Relaxed point defects in Y2Bi4O8Te (I4/mmm)

Each is one defect in a periodic cell, named by the atoms that it adds and removes. Nearby atoms may have rearranged, and its site needn't be the most stable one. Unless it was free, the lattice is the bulk crystal's, which may come from another functional.

One Bi vacancy (Bi15O32Te4Y8), relaxed in r2SCAN+rVV10:
59
Lattice="-2.7328 -2.7328 9.5568 -10.9312 0 0 10.9312 -5.4656 -19.1136" pbc="T T T"
Bi 2.663 -5.427 -16.766
Bi 8.268 -5.43 -16.769
Y 0 -5.429 -14.356
Y 5.466 -5.429 -14.386
O -1.375 -6.821 -12.952
O 4.119 -6.822 -12.95
O 6.814 -6.829 -12.959
O 4.105 -4.121 -12.957
O 6.829 -4.118 -12.96
O 1.369 -6.817 -12.949
O -1.332 -4.094 -12.821
O 1.327 -4.099 -12.819
Bi -2.738 -5.464 -11.854
Bi 2.738 -5.461 -11.854
Te 2.723 -8.154 -9.611
Te 2.813 -2.783 -9.581
Bi 2.736 -5.47 -7.307
Bi -5.396 -2.774 -7.216
Bi -0.067 -2.772 -7.215
O 1.401 -6.783 -6.205
O 4.067 -6.786 -6.209
O 4.066 -4.156 -6.204
O 1.399 -4.15 -6.221
O -4.269 -7.027 -5.917
O -1.198 -7.021 -5.916
O -4.265 -3.918 -5.926
O -1.191 -3.907 -5.92
Y -5.409 -5.468 -4.814
Y -0.055 -5.467 -4.809
Y -2.734 -2.774 -4.806
Y 2.734 -2.775 -4.836
O -6.833 -4.077 -3.402
O 1.385 -4.099 -3.415
O -6.861 -1.37 -3.408
O -4.091 -1.372 -3.403
O -1.357 -1.392 -3.398
O 1.382 -1.388 -3.406
O -4.065 -4.097 -3.271
O -1.413 -4.118 -3.276
Bi 2.739 -5.465 -2.322
Bi -5.47 -2.745 -2.295
Bi 0.007 -2.741 -2.301
Bi -2.738 -5.463 -2.169
Te -5.55 -5.32 0.016
Te 0.009 -0.152 -0.008
Bi 0.004 -2.801 2.289
Bi -5.471 -2.665 2.291
O -9.535 -4.157 3.419
O -1.4 -4.161 3.416
O -6.823 -3.979 3.353
O -4.118 -3.978 3.35
O -9.578 -1.488 3.356
O -1.35 -1.492 3.355
O -6.863 -1.309 3.425
O -4.068 -1.31 3.42
Y -8.199 -2.735 4.776
Y -2.734 -2.737 4.765
Bi -10.937 -2.74 7.239
Bi -5.46 -2.742 7.238
